Relaxed structures: amorphous SiO2/HfO2 with an oxide layer of 75% Ca and 25% U

Each slab has the added oxide between SiO2 below and HfO2 above. Learned potentials melted, quenched and relaxed it. DFT then relaxed only its middle, for up to 12 steps.

A slab (Ca6Hf24O108Si24U2), relaxed in r2SCAN:
164
Lattice="10.5 0 0 0 10.5 0 0 0 29" pbc="T T F"
O 10.209 9.089 5.368
O 5.078 9.391 5.433
O 7.659 10.104 5.358
O 9.969 1.146 5.455
O 5.818 1.536 5.473
O 4.571 6.675 5.549
O 2.568 8.235 5.568
O 1.618 2.688 5.718
Si 6.171 0 5.934
O 4.926 4.071 5.92
Si 9.177 10.267 5.888
O 2.42 5.132 5.959
Si 4.148 8.184 6.022
O 7.561 3.459 6.107
Si 1.2 8.951 6.082
O 1.77 10.483 6.094
Si 0.911 1.338 6.224
Si 6.017 2.934 6.312
Si 4.015 5.354 6.337
Si 1.333 4.062 6.553
O 10.188 4.301 6.56
Si 8.727 3.839 7.197
O 0.701 8.116 7.386
O 9.097 10.41 7.528
O 6.209 0.022 7.564
O 4.386 8.223 7.645
O 0.667 1.459 7.824
O 5.759 2.565 7.883
O 4.184 5.686 7.946
O 1.819 3.884 8.074
O 8.077 5.046 8.058
O 8.884 2.545 8.17
Si 9.695 1.157 8.414
Si 5.887 1.155 8.674
Si 4.749 7.035 8.705
O 6.361 6.863 8.915
Si 0.97 7.788 8.921
O 1.339 6.238 9.111
O 4.484 0.722 9.371
Si 7.365 5.666 9.36
O 2.189 8.741 9.377
Si 1.677 4.697 9.454
O 10.15 8.24 9.692
O 9.97 0.749 9.948
O 6.902 1.356 9.993
O 3.077 4.564 10.231
O 8.557 6.264 10.247
O 4.236 7.43 10.224
O 6.504 4.664 10.29
O 2.18 0.775 10.407
O 0.513 4.11 10.44
Si 8.963 7.764 10.682
Si 2.967 8.356 10.719
Si 3.815 0.784 10.861
O 7.789 8.774 10.852
Si 0.707 0.668 10.998
O 3.72 2.306 11.517
O 3.605 9.61 11.52
Si 6.708 1.431 11.661
Si 3.408 3.869 11.657
O 1.95 7.583 11.703
O 5.31 0.578 11.845
Ca 5.932 8.712 11.816
Si 6.266 4.553 11.909
O 0.557 9.834 11.92
O 0.483 1.955 11.991
Si 0.607 3.609 11.991
O 9.782 7.475 12.103
O 6.674 2.987 12.226
O 4.671 4.646 12.264
Si 0.654 8.295 12.437
O 2.071 4.032 12.57
O 7.728 0.752 12.725
O 6.967 5.7 12.776
O 9.958 4.019 13.007
Ca 8.951 5.823 13.744
Ca 9.56 1.889 13.79
O 0.793 8.065 14.011
O 5.879 9.015 14.084
Ca 3.941 10.33 14.19
O 1.657 0.562 14.528
O 9.433 10.29 14.552
O 5.718 1.026 14.932
U 7.328 10.363 14.972
Ca 6.138 3.346 15.416
Ca 6.066 6.872 15.352
O 8.178 1.767 15.633
O 4.62 5.095 15.557
O 7.83 5.186 15.56
U 0.819 9.673 15.551
O 7.934 8.558 15.654
O 2.846 8.995 15.665
O 0.12 8.296 16.668
Hf 3.567 5.118 17.158
O 4.672 7.159 17.213
O 9.691 0.014 17.349
O 4.603 3.096 17.269
O 1.855 0.117 17.447
O 2.133 3.423 17.447
O 7.204 10.38 17.387
O 4.431 10.455 17.426
O 7.131 3.336 17.486
Hf 8.264 5.116 17.488
O 2.233 6.737 17.522
O 7.198 6.965 17.488
Hf 3.332 8.612 17.639
O 9.682 3.612 17.674
Hf 8.591 8.566 17.733
Hf 8.521 1.726 17.759
Hf 3.321 1.642 17.876
O 9.631 6.463 18.047
Hf 0.761 3.365 18.926
O 4.681 5.154 18.878
Hf 0.803 7.015 18.927
Hf 5.805 3.381 18.99
Hf 5.84 6.949 18.956
Hf 0.531 10.441 18.992
Hf 5.849 10.384 18.96
O 9.98 1.675 19.215
O 4.724 8.669 19.231
O 9.975 8.728 19.228
O 2.02 8.728 19.328
O 4.682 1.639 19.357
O 7.23 1.628 19.395
O 1.995 1.7 19.449
O 7.204 5.129 19.391
O 7.261 8.688 19.396
O 1.525 5.161 19.488
O 0.795 3.42 21.089
O 6.046 3.422 21.093
O 0.8 6.923 21.092
O 6.049 6.921 21.092
O 0.798 10.425 21.092
O 6.049 10.424 21.094
O 3.324 3.422 21.291
O 8.574 3.421 21.289
O 3.328 6.92 21.29
O 8.577 6.922 21.287
O 3.327 10.422 21.29
O 8.575 10.422 21.296
Hf 2.213 1.671 21.575
Hf 7.463 1.671 21.579
Hf 2.213 5.172 21.576
Hf 7.463 5.171 21.576
Hf 2.215 8.671 21.576
Hf 7.464 8.671 21.578
Hf 4.798 3.421 22.68
Hf 10.05 3.42 22.677
Hf 4.801 6.92 22.679
Hf 10.049 6.92 22.677
Hf 4.801 10.422 22.679
Hf 10.053 10.42 22.68
O 0.848 1.672 23.049
O 0.846 5.171 23.047
O 6.096 5.17 23.049
O 0.847 8.673 23.048
O 6.097 8.67 23.05
O 3.655 1.672 23.102
O 6.097 1.673 23.051
O 8.907 1.673 23.104
O 3.654 5.172 23.105
O 8.905 5.171 23.1
O 3.657 8.672 23.101
O 8.906 8.669 23.104

A slab (Ca6Hf24O108Si24U2), relaxed in r2SCAN:
164
Lattice="10.5 0 0 0 10.5 0 0 0 30" pbc="T T F"
O 7.376 3.233 5.427
O 6.539 0.26 5.835
Si 7.037 1.801 6.212
O 9.09 5.178 6.327
O 6.461 5.6 6.381
Si 7.638 4.477 6.468
O 8.537 1.467 6.74
O 4.227 7.091 6.841
O 10.352 9.984 6.797
O 6.605 8.215 6.9
O 0.634 2.072 7.02
O 5.668 2.308 6.952
O 10.481 7.232 7.055
Si 6.073 9.755 7.052
Si 5.798 6.813 7.21
O 4.453 9.65 7.189
Si 9.944 0.983 7.327
O 2.06 8.692 7.322
O 3.15 3.108 7.417
O 0.946 4.693 7.429
Si 10.15 5.696 7.453
Si 0.469 8.68 7.573
Si 3.575 8.362 7.659
Si 1.544 3.213 7.758
O 7.687 3.846 7.966
Si 4.573 2.698 8.078
O 6.627 10.364 8.468
O 5.784 6.479 8.818
O 9.738 0.863 8.927
O 9.519 5.755 8.946
O 4.537 1.378 9.034
O 5.279 3.87 8.993
O 3.736 7.984 9.248
O 0.088 8.867 9.155
O 1.504 2.949 9.346
Si 6.876 3.673 9.351
Si 5.978 0.838 9.599
O 6.975 2.128 9.857
Si 5.042 7.305 10.001
Si 10.023 10.191 9.995
Si 8.833 5.701 10.372
O 7.616 4.578 10.471
O 8.298 7.158 10.579
O 6.116 8.292 10.724
Si 1.256 2.142 10.778
O 8.673 9.7 10.779
O 0.607 0.606 10.861
O 4.521 6.199 11.02
O 5.675 0.237 11.054
Si 7.682 8.444 11.294
O 2.73 1.974 11.43
O 2.123 5.199 11.531
O 9.877 5.449 11.554
O 0.465 3.169 11.755
Si 3.605 5.503 12.142
Si 0.711 4.734 12.225
O 4.25 3.975 12.386
Si 5.624 0.352 12.693
Si 3.44 2.579 12.732
O 7.757 8.349 12.886
O 7.05 1.075 13.099
O 4.684 1.646 13.09
U 6.743 3.382 13.148
O 6.745 5.341 13.143
O 3.713 6.347 13.466
O 5.093 9.584 13.466
O 8.561 3.58 13.575
O 0.647 5.278 13.707
Ca 8.95 5.884 13.845
O 2.457 2.742 13.975
Ca 5.733 7.409 13.968
Ca 8.169 10.103 14.488
O 6.123 3.353 14.93
Ca 2.479 6.416 15.272
Si 2.159 2.727 15.597
O 7.319 6.994 15.637
O 2.013 8.598 15.755
Ca 4.035 9.623 15.76
O 8.478 1.301 15.912
O 6.494 9.8 15.87
O 0.934 1.764 15.956
O 1.796 4.249 16.048
O 4.573 7.38 16.089
O 9.509 5.7 16.16
O 9.636 8.32 16.17
O 3.542 2.31 16.349
Si 8.672 7.064 16.531
Ca 7.273 3.192 16.865
Hf 9.899 1.223 17.212
Hf 0.865 8.553 17.284
Si 6.855 10.348 17.331
Hf 0.338 4.73 17.363
Hf 5.936 7.138 17.452
O 9.593 3.159 17.604
O 6.124 1.296 17.651
O 1.239 6.557 17.656
O 5.875 5.134 17.84
O 8.367 10.178 17.937
O 3.511 10.421 17.886
O 8.037 7.03 18.021
O 0.746 10.387 18.027
Hf 4.169 1.701 18.103
O 6.014 9.216 18.226
O 1.861 4.546 18.863
O 9.547 5.101 18.992
O 2.291 8.357 19.093
O 10.051 8.305 19.189
O 9.323 1.429 19.313
O 2.394 1.78 19.286
O 7.246 3.324 19.383
O 5.341 7.108 19.474
O 4.458 3.234 19.576
Hf 2.051 6.488 19.632
Hf 2.214 10.271 19.698
Hf 5.637 4.98 19.798
U 9.039 3.292 20.023
Hf 9.002 6.811 19.967
Hf 9.088 9.946 19.965
Hf 5.858 9.089 20.247
Hf 2.537 3.444 20.314
O 7.704 8.273 20.422
O 0.357 3.187 20.536
O 7.239 0.18 20.622
O 3.631 5.458 20.578
O 4.081 10.393 20.563
O 0.442 0.054 20.701
O 7.444 5.518 20.654
O 0.451 6.234 20.71
O 2.159 4.222 22.27
O 5.653 4.223 22.269
O 9.156 4.227 22.264
O 2.154 9.473 22.267
O 5.662 9.474 22.265
O 9.153 9.475 22.267
O 2.155 1.498 22.467
O 5.659 1.498 22.46
O 9.157 1.503 22.451
O 2.159 6.748 22.462
O 5.656 6.75 22.458
O 9.156 6.751 22.46
Hf 3.906 0.386 22.75
Hf 7.408 0.383 22.749
Hf 0.406 5.637 22.75
Hf 7.405 5.635 22.75
Hf 0.404 0.386 22.751
Hf 3.907 5.633 22.754
Hf 9.156 2.969 23.846
Hf 2.156 8.22 23.85
Hf 5.658 8.219 23.849
Hf 2.156 2.971 23.854
Hf 5.658 2.968 23.852
Hf 9.155 8.22 23.851
O 0.405 4.263 24.221
O 3.906 4.261 24.228
O 7.405 4.26 24.22
O 0.401 9.513 24.222
O 3.906 9.512 24.219
O 7.406 9.512 24.225
O 0.401 1.822 24.277
O 3.908 1.82 24.277
O 7.411 1.818 24.274
O 0.406 7.071 24.276
O 3.908 7.072 24.278
O 7.405 7.069 24.277

A slab (Ca6Hf24O108Si24U2), relaxed in r2SCAN:
164
Lattice="10.5 0 0 0 10.5 0 0 0 29" pbc="T T F"
O 6.931 1.698 5.212
O 6.355 4.455 5.442
O 7.755 9.486 5.436
O 8.863 3.273 5.561
O 6.727 7.056 5.711
O 9.401 7.14 5.799
Si 7.271 3.165 5.856
Si 6.895 0.259 6.014
O 0.881 2.665 6.049
O 5.298 10.439 6.016
O 4.234 6.1 6.126
Si 8.002 7.991 6.098
Si 5.842 5.8 6.257
O 1.516 6.285 6.265
O 3.029 1.208 6.634
Si 10.006 3.238 6.698
O 3.01 3.944 6.657
Si 10.464 6.344 6.805
Si 2.876 5.554 6.85
Si 2.219 2.569 6.968
O 10.113 4.796 7.144
Si 4.367 0.51 7.22
O 7.133 3.147 7.469
O 7.339 0.576 7.572
O 8.03 8.326 7.683
O 6.109 5.636 7.844
O 9.803 2.257 8.017
O 5.075 1.674 8.122
O 10.271 7.116 8.229
O 4.183 9.731 8.182
Si 6.678 1.872 8.339
O 2.779 5.827 8.45
O 1.797 2.549 8.548
Si 8.895 7.682 8.888
O 0.708 0.163 9.044
Si 0.46 1.702 9.03
O 5.862 7.927 9.112
Si 6.521 6.447 9.161
O 8.103 6.323 9.264
Si 4.58 8.835 9.442
O 6.901 2.068 9.897
O 3.406 7.803 9.944
Si 2.902 6.259 9.991
O 9.066 8.533 10.203
O 0.074 2.291 10.551
O 6.099 5.89 10.593
Ca 0.64 9.187 10.554
O 4.835 9.831 10.654
O 1.482 6.286 10.756
O 3.726 5.18 11.009
O 3.273 1.494 11.443
Si 6.68 2.266 11.49
Si 5.257 5.117 11.672
Si 4.371 0.415 11.776
Si 9.688 1.641 11.789
O 5.793 3.611 11.793
O 9.757 0.072 11.913
Ca 2.079 3.274 11.882
O 8.223 2.316 11.975
O 5.848 1.043 12.145
Si 1.314 6.657 12.375
O 0.164 7.735 12.469
Ca 8.735 8.695 12.56
O 2.72 7.501 12.751
O 0.06 2.302 13.017
O 3.836 9.932 12.993
O 5.401 5.91 13.096
O 1.236 5.336 13.256
Si 3.33 8.607 13.724
O 6.765 2.488 14.154
O 2.282 2.594 14.242
Si 5.802 6.785 14.413
O 7.204 7.594 14.4
Si 0.712 2.281 14.459
O 4.613 7.948 14.589
O 9.723 8.688 14.999
O 2.441 8.99 15.032
O 7.412 0.039 15.165
O 0.032 3.528 15.278
O 0.826 0.966 15.409
Ca 0.704 5.913 15.428
O 4.51 3.016 15.647
O 4.565 0.404 15.651
O 7.95 4.335 15.659
U 6.521 1.803 15.758
O 2.86 5.231 15.844
O 5.743 5.838 15.756
Hf 2.976 1.58 15.88
Hf 7.969 8.833 16.027
Hf 0.569 9.406 16.236
Si 9.258 3.62 16.275
Hf 4.111 9.07 16.562
O 8.787 2.21 16.833
U 4.194 4.633 16.941
O 0.979 7.612 17.023
O 6.035 8.553 17.024
Hf 7.416 5.541 17.211
O 2.427 10.421 17.178
O 9.744 4.8 17.309
O 8.357 7.222 17.293
O 3.622 7.326 17.407
O 9.409 9.819 17.382
O 6.332 1.068 17.505
O 2.724 2.819 17.458
O 5.901 3.708 17.607
O 5.737 5.93 18.404
O 1.706 5.145 18.538
O 4.359 9.697 18.715
Ca 9.158 1.266 18.762
Hf 2.064 7.154 18.75
O 7.909 4.651 19.052
Hf 5.667 7.885 19.061
Hf 2.404 0.061 19.275
O 1.026 1.471 19.284
Ca 9.091 8.463 19.272
O 1.313 8.998 19.28
Hf 5.759 0.588 19.384
Hf 2.177 3.336 19.373
O 4.069 4.165 19.42
Hf 9.886 5.103 19.377
O 7.011 9.635 19.405
Hf 6.019 4.19 19.739
O 3.838 1.576 19.887
O 7.046 2.156 19.868
O 0.187 6.849 19.858
O 3.864 7.278 19.922
O 7.33 7.147 19.958
O 0.273 3.604 20.088
O 2.144 0.365 21.509
O 5.646 0.366 21.508
O 9.142 0.36 21.506
O 2.138 5.614 21.507
O 5.644 5.617 21.504
O 9.147 5.609 21.505
O 2.144 2.891 21.697
O 5.643 2.892 21.695
O 9.143 2.886 21.701
O 2.144 8.141 21.698
O 5.643 8.143 21.696
O 9.145 8.137 21.698
Hf 0.394 1.772 21.989
Hf 3.893 1.775 21.99
Hf 7.393 1.773 21.991
Hf 0.393 7.02 21.991
Hf 3.892 7.026 21.987
Hf 7.393 7.024 21.985
Hf 2.143 4.358 23.089
Hf 5.644 4.359 23.086
Hf 9.144 4.357 23.089
Hf 2.144 9.608 23.09
Hf 5.645 9.609 23.089
Hf 9.144 9.606 23.089
O 0.391 0.398 23.461
O 3.894 0.4 23.46
O 7.394 0.399 23.465
O 0.395 3.207 23.515
O 3.894 3.209 23.515
O 7.391 3.21 23.515
O 0.391 5.648 23.465
O 3.892 5.65 23.457
O 7.393 5.651 23.457
O 0.394 8.457 23.517
O 3.895 8.458 23.517
O 7.393 8.458 23.512

A slab (Ca6Hf24O108Si24U2), relaxed in r2SCAN:
164
Lattice="10.5 0 0 0 10.5 0 0 0 29" pbc="T T F"
O 0.493 5.216 5.058
O 2.573 7.153 5.245
O 10.473 7.84 5.5
O 10.097 2.412 5.661
Si 1.056 6.641 5.683
O 5.292 7.533 5.765
O 3.752 9.564 5.798
O 7.954 8.522 5.911
Si 0.107 3.94 6.05
O 7.368 5.939 6.125
Si 3.743 7.962 6.098
O 5.491 1.182 6.264
Si 6.806 7.455 6.381
O 10.063 10.273 6.388
O 2.925 1.389 6.536
Si 9.496 8.738 6.453
Si 4.159 0.345 6.69
O 8.011 1.134 6.798
Si 9.605 1.288 6.769
O 1.523 3.655 6.754
O 6.892 3.44 6.918
O 9.396 4.462 6.987
Si 6.64 1.864 7.195
Si 7.82 4.749 7.151
O 1.114 6.364 7.275
Si 2.595 2.684 7.427
O 3.906 3.559 7.746
O 3.295 7.754 7.662
O 6.683 7.696 7.993
O 9.544 8.254 8.014
O 5.128 5.672 8.214
O 4.412 10.347 8.226
O 10.08 1.79 8.263
Si 2.109 6.927 8.407
O 7.615 5.301 8.669
O 6.284 1.548 8.76
O 2.072 2.208 8.863
Si 4.027 4.717 8.867
Si 6.416 6.373 8.877
O 2.664 5.576 9.148
Si 10.444 8.689 9.311
Si 0.696 1.38 9.355
O 1.341 7.877 9.421
O 0.468 10.238 9.414
Si 5.401 0.356 9.48
O 6.284 9.704 10.09
O 4.557 4.448 10.404
O 6.095 6.673 10.433
O 9.471 8.072 10.461
O 4.548 1.011 10.729
O 0.414 1.954 10.835
Si 5.114 5.703 11.367
Ca 7.33 8.619 11.521
O 0.533 6.162 11.675
Si 9.76 7.03 11.756
Ca 2.225 4.916 11.92
O 8.359 6.2 11.931
O 3.856 6.503 11.894
Si 4.816 1.313 12.324
Si 0.137 1.487 12.379
O 6.368 1.874 12.483
O 0.578 10.425 12.494
O 6.032 5.146 12.559
O 9.055 1.505 12.711
O 3.683 2.437 12.677
O 9.562 8.246 12.851
Ca 3.757 8.536 12.921
Si 7.583 5.296 13.062
O 8.123 3.802 13.189
O 4.513 0.084 13.296
O 1.113 2.367 13.33
Si 7.704 2.228 13.374
O 6.122 8.1 13.36
Si 0.244 9.187 13.474
O 1.599 8.325 13.68
Si 2.644 2.74 13.919
O 2.698 4.344 14.046
O 7.59 6.108 14.456
O 7.545 1.758 14.875
O 10.217 9.503 14.966
O 10.301 6.499 15.092
U 6.104 7.418 15.205
O 4.239 8.043 15.16
O 3.058 2.091 15.329
U 0.987 7.614 15.812
Ca 3.978 0.089 15.89
Ca 8.567 0.189 15.933
Ca 3.705 4.388 16.108
O 6.721 9.23 16.225
O 5.705 5.824 16.359
O 1.994 5.914 16.527
O 2.017 9.099 16.474
O 0.002 7.739 17.88
O 5.346 0.541 18.023
O 7.762 7.4 18.01
O 0.118 0.545 18.133
O 2.669 0.565 18.103
O 7.878 0.568 18.051
O 2.667 3.848 18.099
O 5.304 3.825 18.079
O 7.804 3.972 18.108
O 0.172 3.914 18.235
O 5.252 7.627 18.187
Hf 6.62 5.697 18.371
Hf 6.638 9.203 18.35
Hf 6.708 2.251 18.501
Hf 1.535 5.585 18.497
O 2.382 7.498 18.538
Hf 1.437 2.209 18.579
Hf 1.496 9.348 18.563
Hf 9.257 7.483 19.545
Hf 9.242 4.022 19.647
Hf 4.087 0.506 19.667
Hf 9.27 0.484 19.66
Hf 4.064 3.917 19.689
Hf 3.988 7.512 19.722
O 8.15 5.755 19.84
O 8.157 9.221 19.756
O 8.155 2.243 19.926
O 2.965 5.608 19.928
O 2.896 2.221 20.011
O 5.458 5.698 20.047
O 0.159 5.835 20.04
O 2.938 9.354 19.992
O 5.474 2.214 20.122
O 0.157 9.247 20.111
O 5.456 9.329 20.103
O 0.185 2.189 20.156
O 4.297 0.499 21.794
O 9.547 0.496 21.789
O 4.297 4.003 21.796
O 9.548 3.998 21.785
O 4.296 7.499 21.796
O 9.546 7.497 21.786
O 1.577 0.496 21.993
O 6.826 0.495 21.98
O 1.578 3.994 21.99
O 6.827 3.996 21.981
O 1.577 7.497 21.991
O 6.823 7.494 21.988
Hf 0.464 2.245 22.275
Hf 5.712 2.245 22.271
Hf 0.464 5.746 22.271
Hf 5.71 5.743 22.279
Hf 0.463 9.245 22.274
Hf 5.712 9.246 22.273
Hf 3.051 0.496 23.381
Hf 8.297 0.493 23.372
Hf 3.049 3.995 23.382
Hf 8.3 3.993 23.37
Hf 3.049 7.496 23.383
Hf 8.3 7.492 23.372
O 4.347 2.249 23.748
O 9.595 2.248 23.746
O 9.595 5.743 23.743
O 9.596 9.242 23.746
O 1.904 2.246 23.807
O 7.153 2.243 23.794
O 1.903 5.746 23.802
O 4.346 5.746 23.758
O 7.154 5.741 23.8
O 1.905 9.246 23.806
O 4.348 9.248 23.752
O 7.155 9.246 23.795

A slab (Ca6Hf24O108Si24U2), relaxed in r2SCAN:
164
Lattice="10.5 0 0 0 10.5 0 0 0 29" pbc="T T F"
O 1.396 0.926 5.228
O 4.021 1.155 5.27
O 2.792 8.955 5.275
O 6.609 2.054 5.423
O 0.823 3.657 5.533
Si 2.76 0.124 5.688
O 9.337 1.757 5.675
O 4.261 6.503 5.725
O 4.731 3.863 5.798
Si 0.438 2.083 5.918
Si 5.057 2.26 5.956
O 1.676 6.366 6.122
Si 2.963 7.455 6.106
O 9.622 5.495 6.335
Si 7.914 2.068 6.428
Si 0.707 5.04 6.472
Si 5.08 5.308 6.523
O 6.716 5.609 6.536
O 8.079 3.522 7.133
Si 8.201 5.135 7.105
O 2.84 0.066 7.307
O 0.707 1.94 7.5
O 7.493 1.018 7.619
O 5.08 1.998 7.569
O 3.342 8.028 7.583
O 5.368 9.921 7.882
O 1.086 4.467 7.984
O 4.499 5.243 8.052
Si 3.788 9.513 8.076
Si 6.01 0.874 8.298
O 8.447 5.785 8.562
Si 0.792 3.009 8.703
O 9.218 8.25 9.236
O 9.822 3.064 9.427
Si 4.313 5.421 9.644
O 9.406 0.471 9.682
O 3.644 9.386 9.682
O 1.82 2.425 9.77
Si 8.916 6.738 9.805
O 5.968 1.069 9.874
O 3.435 6.74 9.973
Si 9.582 9.455 10.265
O 3.608 4.18 10.388
O 5.717 5.533 10.443
Si 9.34 1.91 10.455
Si 3.783 8.137 10.692
O 0.597 9.114 10.681
O 10.126 6.205 10.778
O 7.706 7.01 10.821
O 7.898 2.23 11.146
Si 6.371 1.621 11.337
Si 1.599 1.873 11.277
O 2.213 0.421 11.42
O 5.271 7.961 11.362
Si 6.311 6.648 11.466
O 0.002 1.859 11.622
O 8.638 9.465 11.571
O 5.198 2.645 11.808
Si 3.848 3.55 11.86
Si 1.57 9.527 11.905
O 2.819 8.458 11.95
O 6.511 0.358 12.341
O 2.485 2.782 12.258
Si 10.174 5.76 12.382
O 9.353 4.384 12.46
Si 7.871 10.048 12.844
O 1.251 5.558 12.914
O 6.397 6.308 13.014
O 3.871 4.646 13.088
O 0.824 9.575 13.3
O 9.573 6.85 13.429
O 8.725 0.63 13.733
O 3.497 0.456 13.812
O 6.913 2.995 13.794
Ca 4.91 8.199 13.843
O 7.351 8.892 13.845
Si 2.559 5.356 13.914
U 8.743 3.089 14.052
O 3.065 6.814 14.332
O 0.022 2.825 14.438
Ca 5.737 4.824 14.64
Ca 0.895 7.771 14.568
Ca 0.553 0.572 14.875
Hf 7.976 7.028 14.923
O 8.154 4.993 14.99
O 2.245 4.487 15.25
O 6.034 7.069 15.48
O 5.419 10.03 15.486
Ca 7.651 0.032 15.622
U 3.874 0.759 15.649
O 9.307 8.427 15.771
O 2.112 9.416 15.812
O 2.203 1.867 15.967
O 5.093 2.607 16.023
O 8.63 2.13 16.181
Hf 2.08 3.621 17.074
O 7.987 6.82 17.244
Ca 5.476 8.338 17.315
O 0.251 4.696 17.407
O 3.872 4.791 17.494
O 0.132 10.07 17.588
O 3.838 10.201 17.59
Hf 9.172 3.279 17.701
O 7.252 4.181 17.733
Hf 2.02 9.004 17.712
O 7.472 9.637 17.653
Hf 5.356 3.373 17.844
Hf 9.184 8.385 17.837
O 0.622 7.502 17.995
O 0.616 2.359 18.117
O 3.319 7.576 18.217
O 3.425 2.433 18.362
O 5.855 1.672 18.778
O 8.773 1.759 18.994
Hf 7.411 5.865 19.004
O 5.755 6.937 19.028
Hf 0.226 5.834 19.127
Hf 7.304 0.33 19.231
Hf 4.004 0.749 19.249
Hf 0.113 0.756 19.163
Hf 3.956 5.958 19.163
O 9.048 7.066 19.462
O 2.049 10.226 19.53
O 9.15 4.513 19.565
O 2.061 4.996 19.582
O 5.486 4.501 19.663
O 9.11 9.796 19.684
O 5.533 9.865 19.723
O 0.316 0.562 21.302
O 3.826 0.562 21.304
O 7.316 0.563 21.305
O 0.32 5.814 21.302
O 3.824 5.811 21.303
O 7.318 5.813 21.303
O 0.32 3.283 21.491
O 3.822 3.281 21.493
O 7.324 3.283 21.495
O 0.316 8.534 21.505
O 3.82 8.533 21.502
O 7.314 8.532 21.504
Hf 2.072 4.397 21.78
Hf 5.573 4.399 21.78
Hf 9.072 4.397 21.781
Hf 2.068 9.645 21.786
Hf 5.568 9.649 21.791
Hf 9.065 9.646 21.788
Hf 0.318 1.81 22.885
Hf 3.82 1.81 22.887
Hf 7.32 1.811 22.889
Hf 0.317 7.056 22.892
Hf 3.818 7.057 22.891
Hf 7.315 7.057 22.892
O 2.068 0.511 23.258
O 5.569 0.514 23.268
O 9.066 0.511 23.261
O 2.069 2.953 23.305
O 5.571 2.957 23.306
O 9.073 2.955 23.311
O 2.068 5.758 23.258
O 5.569 5.76 23.262
O 9.069 5.76 23.26
O 2.068 8.2 23.314
O 5.565 8.204 23.32
O 9.064 8.201 23.316

A slab (Ca6Hf24O108Si24U2), relaxed in r2SCAN:
164
Lattice="10.5 0 0 0 10.5 0 0 0 29" pbc="T T F"
O 1.267 0.123 5.174
O 2.345 2.781 5.346
O 0.49 7.967 5.279
O 6.557 0.323 5.369
O 9.202 10.196 5.415
O 3.813 0.568 5.486
O 9.549 5.747 5.667
Si 0.176 9.542 5.746
Si 2.338 1.19 5.804
O 1.743 5.409 5.831
O 5.148 8.707 5.775
O 7.135 4.186 5.992
Si 5.132 10.328 6.031
O 4.388 4.452 6.059
Si 0.481 6.482 6.064
O 7.004 6.656 6.088
Si 2.765 4.144 6.201
Si 7.849 10.387 6.299
Si 8.097 5.47 6.368
Si 6.256 7.944 6.706
Si 5.749 4.013 6.883
O 7.51 8.94 6.97
O 1.971 1.234 7.387
O 5.652 2.505 7.437
O 0.181 9.492 7.36
O 7.8 0.941 7.561
O 0.517 6.892 7.638
O 5.297 0.058 7.657
O 2.685 3.723 7.772
O 8.501 5.274 7.943
O 5.387 7.601 8.037
Si 6.307 1.23 8.208
O 5.978 4.854 8.273
Si 0.326 8.301 8.429
Si 2.272 2.344 8.517
Si 7.45 4.635 9.039
O 0.853 2.714 9.191
O 9.42 8.407 9.246
O 1.602 8.521 9.377
O 7.799 3.134 9.507
Si 5.341 7.991 9.593
O 3.247 1.808 9.684
O 6.423 1.201 9.818
O 6.764 8.661 9.993
O 4.164 9.106 9.989
O 7.626 5.559 10.401
Si 8.337 8.935 10.351
Si 7.936 1.724 10.548
O 5.015 6.722 10.516
Si 2.626 8.883 10.569
O 8.331 0.001 10.733
Si 0.266 2.988 10.663
O 9.527 2.024 10.894
O 10.321 4.523 10.877
Si 2.742 1.39 11.176
O 2.137 10.348 11.187
O 8.74 7.949 11.592
O 1.487 2.366 11.661
O 2.66 7.749 11.69
U 8.952 5.874 11.881
Ca 5.732 0.216 12.023
O 7.267 2.085 12.068
O 3.888 1.506 12.259
Hf 4.417 6.987 12.37
O 10.412 6.179 12.898
O 6.498 6.561 12.9
O 4.772 8.766 13.144
O 8.718 4.045 13.22
Ca 0.646 0.266 13.443
Si 8.151 2.492 13.421
O 9.296 1.429 13.712
O 3.985 5.508 13.656
Ca 3.124 2.781 13.98
O 6.152 0.094 14.246
O 1.278 4.214 14.199
O 10.072 9.034 14.217
Si 6.934 6.822 14.425
O 8.552 6.789 14.438
Si 5.276 9.303 14.66
O 7.282 2.546 14.809
O 1.799 1.394 15.059
U 10.215 4.632 15.094
Si 4.579 5.193 15.12
O 6.462 8.194 15.083
Si 9.724 7.816 15.174
O 6.224 5.576 15.275
Ca 8.259 10.463 15.251
O 4.75 3.601 15.351
O 0.262 6.645 15.594
O 4.163 9.299 15.765
O 8.505 4.73 16.181
Hf 6.704 3.675 16.332
O 3.849 5.895 16.333
O 8.994 8.501 16.439
O 0.294 3.538 16.578
O 9.776 0.964 16.673
Hf 1.225 1.588 16.905
Ca 3.406 8.414 17.64
O 1.938 10.421 17.858
O 7.726 2.858 17.985
O 2.415 3.136 18.007
O 5.435 3.862 17.967
Hf 3.51 4.925 18.106
O 2.154 6.438 18.104
O 7.404 10.238 18.105
O 7.353 6.858 18.185
Hf 8.615 8.43 18.413
Hf 8.882 1.153 18.459
Ca 8.87 5.131 18.503
O 9.991 7.144 18.924
O 0.179 1.839 18.98
O 4.623 6.014 19.25
O 9.819 9.936 19.241
O 5.106 8.689 19.303
O 5.212 1.463 19.64
Hf 6.393 3.053 19.66
O 0.086 4.695 19.735
Hf 1.246 10.271 19.721
Hf 1.41 3.197 19.816
Hf 1.142 6.503 19.764
Hf 6.212 6.881 19.791
Hf 6.167 10.249 19.788
O 2.041 8.454 20.144
O 7.745 1.499 20.236
O 2.577 4.851 20.224
O 7.283 4.926 20.194
O 7.563 8.537 20.276
O 2.305 1.39 20.362
O 1.152 3.19 21.911
O 6.398 3.196 21.916
O 1.144 6.694 21.915
O 6.396 6.69 21.901
O 1.145 10.184 21.916
O 6.399 10.185 21.909
O 3.676 3.188 22.11
O 8.925 3.192 22.104
O 3.67 6.69 22.103
O 8.923 6.692 22.113
O 3.673 10.188 22.104
O 8.924 10.193 22.117
Hf 2.561 1.438 22.395
Hf 7.812 1.442 22.4
Hf 2.56 4.939 22.394
Hf 7.809 4.943 22.395
Hf 2.555 8.439 22.398
Hf 7.811 8.441 22.395
Hf 5.144 3.189 23.499
Hf 10.396 3.192 23.493
Hf 5.146 6.689 23.486
Hf 10.394 6.691 23.502
Hf 5.145 10.187 23.492
Hf 10.396 10.191 23.503
O 1.189 1.441 23.866
O 3.998 1.437 23.923
O 6.438 1.439 23.867
O 9.249 1.448 23.928
O 1.189 4.943 23.866
O 3.998 4.941 23.92
O 6.439 4.946 23.867
O 9.247 4.94 23.923
O 1.188 8.442 23.876
O 3.997 8.439 23.919
O 6.437 8.436 23.862
O 9.246 8.442 23.928
